Relaxed structures from a DFT study of Cl at the Σ11 (113)[1-10] symmetric tilt grain boundary in bcc Mo

They can include metastable forms and reference structures, such as a clean host or a free molecule. Learned potentials proposed many of the starting structures, and made any amorphous part.

A periodic cell (ClMo168), relaxed in r2SCAN with the first 24 atoms held:
169
Lattice="6.6838 7.3892 0 -6.6838 7.3892 0 0 0 27.1508" pbc="T T T"
Mo -1.114 4.393 0.204
Mo 3.342 4.393 0.204
Mo -5.57 7.175 0.159
Mo -1.114 7.175 0.159
Mo 3.342 7.175 0.159
Mo 1.114 11.782 0.204
Mo -1.114 1.754 0.411
Mo -3.342 9.143 0.411
Mo 1.114 9.143 0.411
Mo -3.342 6.43 1.465
Mo 1.114 6.43 1.465
Mo 5.57 6.43 1.465
Mo -3.342 3.718 1.669
Mo 1.114 3.717 1.669
Mo -1.114 11.107 1.669
Mo -5.57 8.432 25.178
Mo -1.114 8.432 25.178
Mo 3.342 8.432 25.178
Mo 1.114 3.627 25.896
Mo -1.114 11.016 25.896
Mo 3.342 11.016 25.896
Mo -3.342 6.364 26.037
Mo 1.114 6.364 26.037
Mo 5.57 6.364 26.037
Mo -5.569 8.517 2.279
Mo -1.114 8.519 2.277
Mo 3.344 8.519 2.277
Mo -1.114 5.719 2.744
Mo 3.341 5.717 2.746
Mo 1.114 13.107 2.744
Mo -1.114 3.074 3.076
Mo -3.342 10.464 3.076
Mo 1.114 10.462 3.077
Mo 1.115 7.793 3.649
Mo -3.341 7.792 3.652
Mo 5.571 7.792 3.65
Mo -3.341 5.044 4.133
Mo 1.116 5.045 4.136
Mo -1.113 12.434 4.136
Mo 1.116 2.407 4.561
Mo -1.111 9.796 4.562
Mo 3.344 9.795 4.562
Mo -5.568 7.089 5.06
Mo -1.113 7.088 5.059
Mo 3.344 7.089 5.056
Mo -1.112 4.402 5.532
Mo 3.344 4.401 5.539
Mo 1.117 11.791 5.533
Mo -1.112 1.736 5.978
Mo -3.338 9.126 5.98
Mo 1.116 9.125 5.981
Mo -3.339 6.427 6.469
Mo 1.117 6.429 6.466
Mo 5.574 6.427 6.468
Mo -3.339 3.737 6.946
Mo 1.118 3.735 6.951
Mo -1.11 11.124 6.951
Mo -5.564 8.439 7.425
Mo -1.112 8.439 7.429
Mo 3.345 8.438 7.428
Mo -1.11 5.737 7.907
Mo 3.348 5.742 7.905
Mo 1.116 13.125 7.907
Mo -1.114 3.07 8.361
Mo -3.336 10.462 8.38
Mo 1.121 10.459 8.363
Mo -3.346 7.779 8.819
Mo 1.121 7.776 8.82
Mo 5.57 7.781 8.815
Mo -3.343 5.066 9.338
Mo 1.116 5.058 9.322
Mo -1.101 12.447 9.332
Mo 1.113 2.419 9.77
Mo -1.099 9.799 9.768
Mo 3.341 9.82 9.769
Mo -5.575 7.076 10.231
Mo -1.1 7.069 10.23
Mo 3.352 7.065 10.24
Mo -1.13 4.397 10.841
Mo 3.363 4.387 10.806
Mo 1.128 11.791 10.843
Mo -1.121 1.756 11.148
Mo -3.341 9.129 11.179
Mo 1.129 9.147 11.155
Mo 1.075 6.378 11.54
Mo -3.339 6.343 11.574
Mo 5.619 6.373 11.578
Mo 1.038 3.698 12.217
Mo -1.08 11.099 12.233
Mo -3.353 3.765 12.29
Mo -5.561 8.412 12.445
Mo 3.349 8.444 12.446
Mo -1.118 8.403 12.452
Mo -3.359 7.55 13.747
Mo 1.067 7.699 13.75
Mo 5.598 7.747 13.748
Mo -1.164 3.046 13.764
Cl 1.902 5.396 13.755
Mo 4.226 5.515 13.756
Mo -3.308 10.224 13.763
Mo 1.108 10.389 13.763
Mo 0.992 12.998 13.83
Mo -1.285 5.652 13.869
Mo -5.563 8.383 15.06
Mo -1.122 8.38 15.054
Mo 3.345 8.403 15.068
Mo 3.323 11.099 15.242
Mo 1.041 3.667 15.294
Mo -1.09 11.057 15.285
Mo -3.353 6.297 15.921
Mo 5.607 6.332 15.927
Mo 1.07 6.337 15.959
Mo -3.348 9.079 16.336
Mo -1.122 1.708 16.362
Mo 1.12 9.096 16.36
Mo -1.135 4.343 16.682
Mo 3.353 4.338 16.711
Mo 1.116 11.735 16.679
Mo -5.581 7.018 17.267
Mo -1.111 7.01 17.265
Mo 3.348 7.008 17.268
Mo 1.108 2.361 17.744
Mo -1.107 9.74 17.75
Mo 3.334 9.756 17.751
Mo -3.35 5.005 18.172
Mo 1.11 4.999 18.189
Mo -1.108 12.385 18.182
Mo -3.353 7.714 18.69
Mo 1.112 7.709 18.69
Mo 5.567 7.716 18.696
Mo -3.342 10.395 19.137
Mo -1.119 3.004 19.155
Mo 1.115 10.391 19.154
Mo -1.117 5.666 19.598
Mo 3.342 5.672 19.604
Mo 1.11 13.053 19.6
Mo -5.568 8.365 20.082
Mo -1.118 8.364 20.079
Mo 3.34 8.363 20.082
Mo 1.113 3.663 20.565
Mo -1.115 11.052 20.566
Mo 3.34 11.054 20.57
Mo -3.346 6.346 21.042
Mo 1.111 6.349 21.046
Mo 5.568 6.347 21.044
Mo -1.115 1.661 21.536
Mo 1.113 9.048 21.533
Mo -3.342 9.052 21.534
Mo -1.116 4.323 21.984
Mo 3.34 4.321 21.978
Mo 1.112 11.711 21.983
Mo -5.57 6.996 22.439
Mo -1.116 6.996 22.439
Mo 3.341 6.996 22.443
Mo 1.113 2.326 22.948
Mo -1.115 9.715 22.947
Mo 3.341 9.715 22.947
Mo -3.344 4.948 23.398
Mo 1.113 4.947 23.395
Mo -1.115 12.337 23.395
Mo -3.342 7.705 23.839
Mo 1.112 7.706 23.841
Mo 5.569 7.705 23.84
Mo -1.115 2.983 24.483
Mo -3.342 10.373 24.484
Mo 1.113 10.371 24.482
Mo -1.114 5.629 24.774
Mo 3.342 5.627 24.772
Mo 1.114 13.017 24.773

A periodic cell (ClMo168), relaxed in r2SCAN with the first 24 atoms held:
169
Lattice="6.6838 7.3892 0 -6.6838 7.3892 0 0 0 27.1508" pbc="T T T"
Mo -1.114 4.393 0.204
Mo 3.342 4.393 0.204
Mo -5.57 7.175 0.159
Mo -1.114 7.175 0.159
Mo 3.342 7.175 0.159
Mo 1.114 11.782 0.204
Mo -1.114 1.754 0.411
Mo -3.342 9.143 0.411
Mo 1.114 9.143 0.411
Mo -3.342 6.43 1.465
Mo 1.114 6.43 1.465
Mo 5.57 6.43 1.465
Mo -3.342 3.718 1.669
Mo 1.114 3.717 1.669
Mo -1.114 11.107 1.669
Mo -5.57 8.432 25.178
Mo -1.114 8.432 25.178
Mo 3.342 8.432 25.178
Mo 1.114 3.627 25.896
Mo -1.114 11.016 25.896
Mo 3.342 11.016 25.896
Mo -3.342 6.364 26.037
Mo 1.114 6.364 26.037
Mo 5.57 6.364 26.037
Mo -5.564 8.519 2.275
Mo -1.108 8.521 2.272
Mo 3.347 8.519 2.273
Mo -1.109 5.718 2.738
Mo 3.347 5.717 2.741
Mo 1.117 13.106 2.741
Mo -1.11 3.072 3.074
Mo -3.335 10.464 3.073
Mo 1.12 10.464 3.074
Mo -3.333 7.793 3.644
Mo 1.124 7.795 3.643
Mo 5.579 7.792 3.647
Mo -3.334 5.045 4.132
Mo 1.124 5.045 4.13
Mo -1.103 12.435 4.133
Mo 1.129 2.403 4.555
Mo -1.102 9.796 4.554
Mo 3.354 9.795 4.555
Mo -1.102 7.092 5.046
Mo -5.557 7.089 5.055
Mo 3.356 7.089 5.054
Mo -1.098 4.4 5.519
Mo 3.359 4.399 5.529
Mo 1.126 11.79 5.528
Mo -1.095 1.731 5.976
Mo -3.325 9.124 5.974
Mo 1.128 9.126 5.971
Mo -3.324 6.422 6.455
Mo 1.133 6.429 6.452
Mo 5.588 6.423 6.462
Mo -3.329 3.731 6.941
Mo 1.138 3.733 6.938
Mo -1.094 11.123 6.948
Mo -5.549 8.429 7.419
Mo -1.091 8.443 7.409
Mo 3.363 8.437 7.415
Mo -1.091 5.741 7.87
Mo 3.372 5.736 7.9
Mo 1.129 13.124 7.907
Mo -1.093 3.052 8.328
Mo -3.313 10.45 8.365
Mo 1.136 10.46 8.362
Mo -3.317 7.778 8.806
Mo 1.143 7.793 8.801
Mo 5.592 7.774 8.818
Mo -3.332 5.066 9.317
Mo 1.16 5.061 9.283
Mo -1.086 12.459 9.336
Mo 1.147 2.412 9.763
Mo -1.08 9.827 9.779
Mo 3.36 9.823 9.77
Mo -5.537 7.059 10.231
Mo -1.097 7.109 10.174
Mo 3.38 7.085 10.218
Mo -1.131 4.389 10.664
Mo 3.39 4.384 10.848
Mo 1.129 11.785 10.885
Mo -1.095 1.74 11.158
Mo -3.279 9.103 11.152
Mo 1.136 9.159 11.168
Mo 1.214 6.41 11.508
Mo -3.333 6.341 11.569
Mo 5.586 6.329 11.588
Mo 1.311 3.573 12.216
Mo -3.393 3.75 12.319
Mo -1.098 11.127 12.315
Mo -5.563 8.349 12.447
Mo -1.099 8.388 12.448
Mo 3.361 8.422 12.44
Cl -0.34 5.097 12.709
Mo -3.366 7.634 13.726
Mo 5.551 7.612 13.736
Mo 1.116 7.659 13.751
Mo -3.323 10.381 13.789
Mo 1.111 10.384 13.795
Mo -1.156 2.947 13.851
Mo 3.318 5.643 14.027
Mo 1.113 13.03 14.019
Mo -1.302 5.776 14.637
Mo -5.587 8.388 15.048
Mo 3.305 8.378 15.042
Mo -1.135 8.431 15.077
Mo 1.119 3.691 15.305
Mo -1.121 11.098 15.264
Mo 3.288 11.06 15.299
Mo -3.427 6.323 15.941
Mo 1.106 6.309 15.916
Mo 5.544 6.293 15.879
Mo -1.141 1.699 16.336
Mo -3.365 9.088 16.357
Mo 1.087 9.084 16.373
Mo 3.324 4.339 16.686
Mo 1.078 11.725 16.698
Mo -1.146 4.336 16.78
Mo -5.607 7.023 17.268
Mo -1.143 7.047 17.343
Mo 3.321 7.012 17.261
Mo 1.093 2.364 17.748
Mo 3.318 9.741 17.752
Mo -1.136 9.754 17.766
Mo -3.376 5.001 18.208
Mo 1.094 5.007 18.2
Mo -1.138 12.395 18.174
Mo -3.371 7.714 18.698
Mo 1.096 7.709 18.696
Mo 5.55 7.702 18.675
Mo -1.134 2.993 19.164
Mo -3.361 10.392 19.155
Mo 1.09 10.392 19.162
Mo -1.133 5.672 19.625
Mo 3.328 5.667 19.602
Mo 1.087 13.056 19.607
Mo -5.59 8.365 20.094
Mo -1.132 8.375 20.117
Mo 3.323 8.36 20.092
Mo 1.101 3.662 20.574
Mo 3.323 11.049 20.578
Mo -1.131 11.055 20.574
Mo 5.554 6.346 21.044
Mo -3.359 6.348 21.055
Mo 1.099 6.346 21.055
Mo -1.128 1.657 21.527
Mo -3.356 9.049 21.538
Mo 1.101 9.049 21.538
Mo -1.127 4.321 21.995
Mo 3.33 4.323 21.988
Mo 1.1 11.713 21.989
Mo -5.582 6.998 22.442
Mo 3.333 6.997 22.442
Mo -1.124 6.996 22.451
Mo 1.105 2.327 22.955
Mo -1.123 9.718 22.959
Mo 3.332 9.716 22.955
Mo -3.352 4.949 23.4
Mo 1.107 4.949 23.398
Mo -1.123 12.339 23.398
Mo -3.349 7.707 23.845
Mo 1.109 7.707 23.846
Mo 5.563 7.705 23.843
Mo -1.118 2.981 24.477
Mo -3.347 10.372 24.483
Mo 1.11 10.372 24.483
Mo -1.116 5.627 24.779
Mo 3.339 5.627 24.777
Mo 1.111 13.016 24.777

A periodic cell (ClMo168), relaxed in r2SCAN with the first 24 atoms held:
169
Lattice="6.6838 7.3892 0 -6.6838 7.3892 0 0 0 27.1508" pbc="T T T"
Mo -1.114 4.393 0.204
Mo 3.342 4.393 0.204
Mo -5.57 7.175 0.159
Mo -1.114 7.175 0.159
Mo 3.342 7.175 0.159
Mo 1.114 11.782 0.204
Mo -1.114 1.754 0.411
Mo -3.342 9.143 0.411
Mo 1.114 9.143 0.411
Mo -3.342 6.43 1.465
Mo 1.114 6.43 1.465
Mo 5.57 6.43 1.465
Mo -3.342 3.718 1.669
Mo 1.114 3.717 1.669
Mo -1.114 11.107 1.669
Mo -5.57 8.432 25.178
Mo -1.114 8.432 25.178
Mo 3.342 8.432 25.178
Mo 1.114 3.627 25.896
Mo -1.114 11.016 25.896
Mo 3.342 11.016 25.896
Mo -3.342 6.364 26.037
Mo 1.114 6.364 26.037
Mo 5.57 6.364 26.037
Mo -5.566 8.519 2.275
Mo -1.109 8.52 2.273
Mo 3.347 8.518 2.276
Mo -1.11 5.718 2.74
Mo 3.347 5.717 2.742
Mo 1.118 13.106 2.741
Mo -1.109 3.071 3.08
Mo -3.338 10.461 3.076
Mo 1.12 10.463 3.076
Mo -3.334 7.792 3.645
Mo 1.123 7.792 3.645
Mo 5.578 7.789 3.648
Mo -3.334 5.045 4.132
Mo 1.124 5.045 4.13
Mo -1.105 12.434 4.133
Mo 1.126 2.405 4.554
Mo -1.103 9.797 4.55
Mo 3.353 9.795 4.553
Mo -1.102 7.089 5.048
Mo -5.56 7.089 5.055
Mo 3.356 7.09 5.056
Mo -1.101 4.4 5.522
Mo 3.356 4.402 5.527
Mo 1.126 11.791 5.529
Mo -1.098 1.731 5.987
Mo -3.329 9.122 5.977
Mo 1.129 9.123 5.978
Mo -3.326 6.425 6.459
Mo 1.132 6.426 6.459
Mo 5.587 6.424 6.468
Mo -3.327 3.732 6.942
Mo 1.134 3.731 6.938
Mo -1.097 11.124 6.942
Mo -5.551 8.432 7.417
Mo -1.095 8.446 7.394
Mo 3.362 8.436 7.415
Mo -1.093 5.741 7.884
Mo 3.369 5.736 7.9
Mo 1.129 13.125 7.905
Mo -1.092 3.057 8.353
Mo -3.317 10.455 8.355
Mo 1.135 10.457 8.361
Mo -3.322 7.773 8.817
Mo 1.143 7.777 8.817
Mo 5.59 7.765 8.834
Mo -3.321 5.065 9.314
Mo 1.148 5.059 9.308
Mo -1.091 12.452 9.338
Mo 1.141 2.409 9.765
Mo -1.089 9.812 9.751
Mo 3.367 9.81 9.767
Mo -5.547 7.066 10.242
Mo -1.083 7.103 10.167
Mo 3.378 7.078 10.236
Mo -1.077 4.387 10.735
Mo 3.38 4.387 10.821
Mo 1.135 11.78 10.831
Mo -3.313 9.131 11.142
Mo -1.084 1.745 11.177
Mo 1.139 9.137 11.156
Mo 5.594 6.335 11.611
Mo -3.334 6.353 11.588
Mo 1.201 6.367 11.568
Mo -3.347 3.732 12.209
Mo 1.169 3.71 12.223
Mo -1.106 11.145 12.255
Mo -1.089 8.475 12.437
Mo -5.532 8.409 12.467
Mo 3.366 8.427 12.459
Mo -0.935 5.829 12.88
Mo 1.146 13.038 13.532
Mo 3.324 5.634 13.582
Mo -1.063 2.95 13.668
Mo -3.335 10.386 13.723
Mo 1.098 10.39 13.727
Mo 1.155 7.646 13.774
Mo 5.591 7.602 13.76
Mo -3.344 7.659 13.755
Cl -1.859 5.057 14.794
Mo -1.122 8.349 15.062
Mo 3.347 8.328 15.06
Mo -5.586 8.391 15.069
Mo 1.175 3.707 15.206
Mo -1.125 11.086 15.202
Mo 3.154 10.934 15.302
Mo 1.113 6.3 15.928
Mo 5.56 6.289 15.909
Mo -3.435 6.367 15.99
Mo -3.356 9.11 16.345
Mo -1.127 1.69 16.355
Mo 1.059 9.058 16.358
Mo 3.337 4.345 16.633
Mo 1.069 11.725 16.665
Mo -1.087 4.335 16.84
Mo -5.6 7.028 17.283
Mo 3.313 7.003 17.265
Mo -1.124 7.052 17.329
Mo 1.101 2.375 17.746
Mo -1.139 9.768 17.737
Mo 3.317 9.746 17.751
Mo -3.382 5.002 18.224
Mo 1.109 5.007 18.193
Mo -1.137 12.401 18.171
Mo -3.365 7.727 18.711
Mo 1.095 7.714 18.703
Mo 5.553 7.711 18.693
Mo -1.128 2.987 19.186
Mo -3.357 10.394 19.153
Mo 1.091 10.386 19.15
Mo -1.132 5.67 19.634
Mo 3.333 5.666 19.596
Mo 1.089 13.055 19.604
Mo -5.587 8.363 20.092
Mo -1.132 8.37 20.098
Mo 3.325 8.356 20.085
Mo 1.105 3.661 20.573
Mo -1.129 11.053 20.567
Mo 3.322 11.052 20.576
Mo 5.555 6.343 21.048
Mo -3.356 6.349 21.059
Mo 1.102 6.344 21.056
Mo -1.128 1.658 21.537
Mo -3.352 9.053 21.541
Mo 1.102 9.05 21.539
Mo -1.127 4.321 21.996
Mo 3.333 4.321 21.987
Mo 1.1 11.709 21.985
Mo -5.58 6.997 22.443
Mo 3.333 6.996 22.441
Mo -1.123 6.998 22.451
Mo 1.106 2.326 22.952
Mo -1.122 9.716 22.953
Mo 3.332 9.712 22.951
Mo -3.351 4.948 23.4
Mo 1.107 4.949 23.397
Mo -1.124 12.338 23.396
Mo -3.348 7.708 23.846
Mo 1.109 7.707 23.845
Mo 5.564 7.705 23.842
Mo -1.116 2.982 24.483
Mo -3.346 10.373 24.485
Mo 1.11 10.374 24.484
Mo -1.116 5.626 24.779
Mo 3.339 5.626 24.776
Mo 1.11 13.015 24.776

A periodic cell (ClMo167), relaxed in r2SCAN with the first 24 atoms held:
168
Lattice="6.6838 7.3892 0 -6.6838 7.3892 0 0 0 27.1508" pbc="T T T"
Mo -1.114 4.393 0.204
Mo 3.342 4.393 0.204
Mo -5.57 7.175 0.159
Mo -1.114 7.175 0.159
Mo 3.342 7.175 0.159
Mo 1.114 11.782 0.204
Mo -1.114 1.754 0.411
Mo -3.342 9.143 0.411
Mo 1.114 9.143 0.411
Mo -3.342 6.43 1.465
Mo 1.114 6.43 1.465
Mo 5.57 6.43 1.465
Mo -3.342 3.718 1.669
Mo 1.114 3.717 1.669
Mo -1.114 11.107 1.669
Mo -5.57 8.432 25.178
Mo -1.114 8.432 25.178
Mo 3.342 8.432 25.178
Mo 1.114 3.627 25.896
Mo -1.114 11.016 25.896
Mo 3.342 11.016 25.896
Mo -3.342 6.364 26.037
Mo 1.114 6.364 26.037
Mo 5.57 6.364 26.037
Mo -5.571 8.522 2.286
Mo -1.114 8.522 2.285
Mo 3.34 8.524 2.283
Mo -1.116 5.723 2.753
Mo 3.339 5.723 2.753
Mo 1.113 13.113 2.752
Mo -1.116 3.083 3.087
Mo -3.343 10.471 3.087
Mo 1.111 10.472 3.089
Mo -3.343 7.8 3.661
Mo 1.112 7.803 3.657
Mo 5.568 7.802 3.657
Mo -3.344 5.058 4.146
Mo 1.111 5.056 4.148
Mo -1.116 12.445 4.146
Mo 1.114 2.419 4.571
Mo -1.116 9.806 4.574
Mo 3.34 9.808 4.575
Mo -5.573 7.102 5.076
Mo -1.116 7.102 5.075
Mo 3.34 7.105 5.073
Mo 1.112 11.806 5.548
Mo -1.116 4.418 5.554
Mo 3.339 4.417 5.551
Mo -1.116 1.753 5.996
Mo -3.345 9.143 5.995
Mo 1.111 9.14 6
Mo -3.344 6.444 6.491
Mo 1.114 6.447 6.483
Mo 5.566 6.445 6.482
Mo -3.344 3.757 6.97
Mo 1.112 3.755 6.975
Mo -1.117 11.146 6.969
Mo -5.577 8.464 7.441
Mo -1.115 8.461 7.446
Mo 3.341 8.461 7.45
Mo -1.116 5.764 7.937
Mo 3.336 5.76 7.93
Mo 1.115 13.151 7.937
Mo -1.122 3.097 8.396
Mo -3.343 10.479 8.395
Mo 1.119 10.485 8.39
Mo -3.34 7.812 8.836
Mo 1.105 7.804 8.849
Mo 5.558 7.808 8.842
Mo -3.339 5.099 9.367
Mo 1.112 5.085 9.354
Mo -1.118 12.477 9.352
Mo 1.113 2.439 9.803
Mo -1.114 9.852 9.803
Mo 3.337 9.86 9.807
Mo -5.576 7.099 10.242
Mo 3.328 7.101 10.25
Mo -1.111 7.097 10.252
Mo -1.117 4.42 10.873
Mo 3.348 4.423 10.872
Mo 1.1 11.824 10.893
Mo -1.105 1.769 11.186
Mo -3.359 9.171 11.204
Mo 1.094 9.18 11.184
Mo 1.143 6.367 11.619
Mo 5.553 6.363 11.583
Mo -3.441 6.472 11.59
Mo 1.135 3.738 12.263
Mo -3.348 3.771 12.293
Mo -1.116 11.172 12.316
Mo -5.561 8.396 12.491
Mo 3.336 8.443 12.452
Mo -1.161 8.472 12.457
Cl -2.484 6.728 13.737
Mo 5.541 7.607 13.724
Mo 1.118 7.723 13.744
Mo -1.124 2.939 13.769
Mo -0.463 5.504 13.782
Mo -3.323 10.39 13.767
Mo 1.112 10.444 13.785
Mo 3.224 5.59 13.941
Mo 1.13 13.064 14.09
Mo -5.538 8.321 14.997
Mo -1.161 8.378 15.071
Mo 3.352 8.38 15.051
Mo -1.12 11.068 15.238
Mo 1.134 3.645 15.268
Mo -3.323 3.681 15.254
Mo 1.142 6.287 15.879
Mo 5.568 6.267 15.862
Mo -3.402 6.355 15.895
Mo -1.094 1.663 16.328
Mo -3.353 9.069 16.316
Mo 1.107 9.082 16.339
Mo -1.107 4.324 16.662
Mo 3.348 4.32 16.673
Mo 1.113 11.714 16.668
Mo -5.563 6.991 17.237
Mo 3.34 6.996 17.237
Mo -1.1 6.996 17.262
Mo 1.117 2.329 17.719
Mo -1.109 9.742 17.732
Mo 3.349 9.748 17.726
Mo -3.334 4.99 18.158
Mo 1.12 4.978 18.165
Mo -1.11 12.379 18.154
Mo -3.338 7.7 18.675
Mo 1.118 7.697 18.665
Mo 5.568 7.692 18.657
Mo -1.114 2.987 19.123
Mo -3.336 10.374 19.126
Mo 1.124 10.381 19.134
Mo -1.108 5.659 19.582
Mo 3.343 5.655 19.58
Mo 1.12 13.047 19.573
Mo -5.571 8.352 20.066
Mo -1.11 8.353 20.071
Mo 3.349 8.351 20.06
Mo 1.118 3.651 20.547
Mo -1.112 11.045 20.552
Mo 3.347 11.043 20.555
Mo -3.339 6.334 21.024
Mo 1.119 6.337 21.031
Mo 5.572 6.336 21.027
Mo -1.109 1.649 21.517
Mo -3.339 9.039 21.519
Mo 1.116 9.038 21.515
Mo -1.111 4.312 21.968
Mo 3.344 4.312 21.968
Mo 1.116 11.704 21.973
Mo -5.568 6.988 22.426
Mo -1.111 6.989 22.43
Mo 3.345 6.99 22.429
Mo 1.117 2.318 22.94
Mo -1.112 9.707 22.941
Mo 3.344 9.706 22.936
Mo -3.342 4.944 23.388
Mo 1.116 4.942 23.385
Mo -1.113 12.333 23.387
Mo -3.341 7.698 23.829
Mo 1.115 7.701 23.833
Mo 5.571 7.7 23.833
Mo -1.114 2.98 24.473
Mo -3.341 10.368 24.474
Mo 1.114 10.368 24.472
Mo -1.112 5.624 24.766
Mo 3.343 5.623 24.765
Mo 1.116 13.014 24.769

A periodic cell (ClMo167), relaxed in r2SCAN with the first 24 atoms held:
168
Lattice="6.6838 7.3892 0 -6.6838 7.3892 0 0 0 27.1508" pbc="T T T"
Mo -1.114 4.393 0.204
Mo 3.342 4.393 0.204
Mo -5.57 7.175 0.159
Mo -1.114 7.175 0.159
Mo 3.342 7.175 0.159
Mo 1.114 11.782 0.204
Mo -1.114 1.754 0.411
Mo -3.342 9.143 0.411
Mo 1.114 9.143 0.411
Mo -3.342 6.43 1.465
Mo 1.114 6.43 1.465
Mo 5.57 6.43 1.465
Mo -3.342 3.718 1.669
Mo 1.114 3.717 1.669
Mo -1.114 11.107 1.669
Mo -5.57 8.432 25.178
Mo -1.114 8.432 25.178
Mo 3.342 8.432 25.178
Mo 1.114 3.627 25.896
Mo -1.114 11.016 25.896
Mo 3.342 11.016 25.896
Mo -3.342 6.364 26.037
Mo 1.114 6.364 26.037
Mo 5.57 6.364 26.037
Mo -5.569 8.509 2.288
Mo -1.114 8.511 2.287
Mo 3.342 8.51 2.287
Mo -1.113 5.709 2.751
Mo 3.343 5.709 2.751
Mo 1.115 13.098 2.751
Mo -1.113 3.062 3.087
Mo -3.342 10.451 3.086
Mo 1.114 10.451 3.086
Mo -3.34 7.775 3.661
Mo 1.115 7.775 3.662
Mo 5.572 7.775 3.66
Mo -3.34 5.029 4.145
Mo 1.116 5.03 4.146
Mo -1.113 12.418 4.146
Mo 1.117 2.389 4.57
Mo -1.112 9.777 4.569
Mo 3.344 9.777 4.568
Mo -5.568 7.067 5.072
Mo -1.112 7.066 5.072
Mo 3.344 7.067 5.072
Mo -1.112 4.379 5.542
Mo 3.344 4.379 5.544
Mo 1.116 11.766 5.545
Mo -1.112 1.705 6.004
Mo -3.34 9.096 6.003
Mo 1.116 9.094 6.003
Mo -3.338 6.397 6.485
Mo 1.117 6.395 6.487
Mo 5.573 6.396 6.486
Mo -3.34 3.702 6.965
Mo 1.119 3.705 6.965
Mo -1.111 11.092 6.966
Mo -5.566 8.405 7.439
Mo -1.11 8.404 7.439
Mo 3.343 8.402 7.439
Mo -1.111 5.703 7.929
Mo 3.349 5.703 7.928
Mo 1.117 13.091 7.925
Mo -1.111 3.031 8.377
Mo -3.336 10.422 8.384
Mo 1.117 10.418 8.385
Mo -3.339 7.73 8.86
Mo 1.118 7.726 8.863
Mo 5.576 7.728 8.858
Mo -3.34 5.021 9.355
Mo 1.119 5.027 9.367
Mo -1.109 12.411 9.358
Mo 1.116 2.383 9.783
Mo -1.107 9.761 9.789
Mo 3.346 9.759 9.791
Mo -5.565 7.03 10.261
Mo -1.11 7.032 10.263
Mo 3.348 7.027 10.268
Mo -1.106 4.349 10.829
Mo 3.347 4.346 10.838
Mo 1.118 11.733 10.84
Mo -1.109 1.703 11.174
Mo -3.334 9.093 11.181
Mo 1.12 9.075 11.185
Mo 5.578 6.293 11.645
Mo -3.343 6.294 11.657
Mo 1.132 6.308 11.686
Mo 3.328 11.062 12.245
Mo 1.124 3.7 12.269
Mo -1.096 11.075 12.255
Mo -5.565 8.379 12.457
Mo -1.084 8.371 12.482
Mo 3.323 8.361 12.493
Mo -1.201 5.653 13.239
Mo 3.424 5.672 13.382
Mo 1.135 13.04 13.495
Mo -1.136 2.978 13.699
Mo -3.34 10.432 13.732
Mo 1.134 10.365 13.719
Mo 5.582 7.624 13.772
Mo -3.358 7.667 13.787
Mo 1.148 7.614 13.876
Mo -5.564 8.428 15.045
Mo 3.368 8.446 15.083
Mo -1.163 8.513 15.067
Mo -3.351 3.776 15.184
Mo -1.114 11.169 15.178
Mo 1.176 3.695 15.256
Cl 0.134 5.994 15.338
Mo 5.558 6.349 15.912
Mo -3.363 6.357 15.912
Mo -1.118 1.745 16.324
Mo -3.342 9.151 16.347
Mo 1.109 9.181 16.331
Mo 3.329 4.402 16.644
Mo 1.114 11.787 16.605
Mo -1.145 4.336 16.703
Mo 3.299 7.054 17.243
Mo -5.566 7.07 17.259
Mo -1.08 7.08 17.288
Mo 1.123 2.409 17.722
Mo -1.11 9.832 17.718
Mo 3.331 9.811 17.715
Mo -1.115 12.441 18.147
Mo 1.125 5.046 18.193
Mo -3.347 5.053 18.154
Mo 1.121 7.758 18.646
Mo -3.327 7.762 18.668
Mo 5.545 7.756 18.657
Mo -1.121 3.041 19.12
Mo -3.334 10.433 19.132
Mo 1.113 10.446 19.135
Mo -1.107 5.714 19.581
Mo 3.336 5.715 19.565
Mo 1.109 13.1 19.565
Mo -5.573 8.412 20.072
Mo -1.115 8.408 20.07
Mo 3.337 8.407 20.067
Mo -3.341 3.701 20.547
Mo 1.114 3.706 20.535
Mo -1.115 11.09 20.55
Mo -3.338 6.378 21.026
Mo 1.113 6.389 21.036
Mo 5.564 6.377 21.024
Mo -1.108 1.689 21.513
Mo -3.348 9.08 21.514
Mo 1.115 9.077 21.509
Mo -1.113 4.348 21.962
Mo 3.34 4.351 21.962
Mo 1.112 11.741 21.969
Mo -5.571 7.018 22.422
Mo -1.116 7.024 22.427
Mo 3.343 7.021 22.425
Mo 1.114 2.346 22.948
Mo -1.113 9.734 22.94
Mo 3.341 9.733 22.939
Mo -3.344 4.967 23.382
Mo 1.113 4.966 23.376
Mo -1.115 12.358 23.383
Mo -3.343 7.719 23.835
Mo 1.113 7.722 23.838
Mo 5.569 7.72 23.833
Mo -1.116 2.996 24.47
Mo -3.342 10.385 24.47
Mo 1.113 10.384 24.469
Mo -1.113 5.635 24.765
Mo 3.342 5.636 24.765
Mo 1.113 13.026 24.767
